Relaxed structures: R-3m PdCoO2(01-12) on Im-3m Fe(110)

2 cells of PdCoO2(01-12) on 6 of Fe(110), with [2-1-10] along [001]; the film is strained by +1.4% and −1.2% in the plane and +0.1% along its normal. The learned potential PET-MAD placed the film on the substrate, for up to three pairs of terminations. DFT then relaxed up to 6 Å on each side of the interface, with the rest of the substrate held and the rest of the film rigid, and the same atoms of each slab alone.

The interface (10 Co, 36 Fe, 20 O and 10 Pd atoms), relaxed in r2SCAN+rVV10:
76
Lattice="1.6483 2.3311 0 -9.8899 6.9932 0 0 0 35.84" pbc="T T F"
Fe -1.648 1.166 6.755
Fe 0.824 1.165 6.755
Fe -4.945 3.497 6.755
Fe -2.473 3.497 6.755
Fe -8.242 5.828 6.755
Fe -5.769 5.828 6.755
Fe 0 0 8.774
Fe -3.297 2.331 8.774
Fe -0.824 2.331 8.774
Fe -6.593 4.662 8.774
Fe -4.121 4.662 8.774
Fe -7.417 6.993 8.774
Fe -1.648 1.166 10.793
Fe 0.824 1.165 10.793
Fe -4.945 3.497 10.793
Fe -2.473 3.497 10.793
Fe -8.242 5.828 10.793
Fe -5.769 5.828 10.793
Fe -3.293 2.34 12.819
Fe -0.823 2.345 12.809
Fe -4.118 4.659 12.817
Fe -9.886 6.991 12.817
Fe -7.425 6.987 12.819
Fe -4.957 6.987 12.809
Fe -1.629 1.208 14.808
Fe -2.458 3.528 14.85
Fe -5.802 5.795 14.809
Fe -3.298 5.823 14.827
Fe -9.062 8.162 14.826
Fe -6.618 8.135 14.85
Fe -0.776 2.452 16.79
Fe -4.117 4.652 16.849
Fe -5.043 6.908 16.791
Fe -9.879 6.994 16.847
Fe -3.243 2.401 16.939
Fe -7.466 6.92 16.939
O 0.315 2.296 18.476
O -4.529 5.936 18.477
Co -1.435 1.776 19.064
Co -6.27 5.428 19.063
Pd -2.985 4.776 19.174
Pd -7.966 8.221 19.174
O -1.47 3.577 19.674
O -6.331 7.192 19.674
O -0.931 1.49 20.942
O -5.833 5.048 20.942
Co -1.015 3.303 21.484
Pd -4.3 3.928 21.514
Co -5.921 6.855 21.484
Pd -9.254 7.412 21.514
O -2.748 2.791 22.029
O -7.664 6.328 22.029
O -0.586 3.036 23.307
O -5.527 6.54 23.307
Pd 0.974 1.936 23.843
Co -2.321 2.52 23.845
Pd -3.971 5.433 23.843
Co -7.266 6.017 23.845
O -2.41 4.33 24.379
O -7.355 7.827 24.379
O -1.913 2.232 25.662
O -6.858 5.729 25.662
Pd -0.352 1.13 26.179
Co -1.999 4.039 26.209
Pd -5.297 4.627 26.179
Co -6.944 7.536 26.209
O -3.735 3.519 26.721
O -8.68 7.015 26.721
O -1.615 3.769 28.058
O -6.56 7.266 28.058
Pd -0.009 2.634 28.485
Co -3.417 3.293 28.521
Pd -4.954 6.13 28.485
Co -8.362 6.79 28.521
O -3.428 5.048 29.071
O -8.373 8.545 29.071

The strained slab of R-3m PdCoO2(01-12) alone (10 Co, 20 O and 10 Pd atoms), relaxed in r2SCAN+rVV10:
40
Lattice="1.6483 2.3311 0 -9.8899 6.9932 0 0 0 24" pbc="T T F"
O 0.45 2.31 6.779
O -4.495 5.806 6.779
Co -1.216 1.739 7.327
Co -6.161 5.236 7.327
Pd -2.965 4.724 7.351
Pd -7.91 8.221 7.351
O -1.366 3.593 7.806
O -6.31 7.09 7.806
O -0.893 1.51 9.127
O -5.838 5.007 9.127
Co -0.984 3.323 9.639
Co -5.929 6.82 9.639
Pd -4.28 3.905 9.663
Pd -9.225 7.402 9.663
O -2.721 2.803 10.184
O -7.666 6.299 10.184
O -0.576 3.034 11.469
O -5.521 6.53 11.469
Pd 0.984 1.929 12.002
Co -2.312 2.513 12.004
Pd -3.961 5.426 12.002
Co -7.257 6.01 12.004
O -2.401 4.323 12.538
O -7.346 7.82 12.538
O -1.904 2.225 13.821
O -6.849 5.722 13.821
Pd -0.343 1.123 14.338
Pd -5.288 4.62 14.338
Co -1.99 4.032 14.367
Co -6.934 7.529 14.367
O -3.726 3.512 14.88
O -8.671 7.008 14.88
O -1.606 3.762 16.217
O -6.551 7.259 16.217
Pd 0.001 2.627 16.644
Pd -4.944 6.123 16.644
Co -3.408 3.286 16.68
Co -8.353 6.783 16.68
O -3.419 5.041 17.23
O -8.364 8.538 17.23
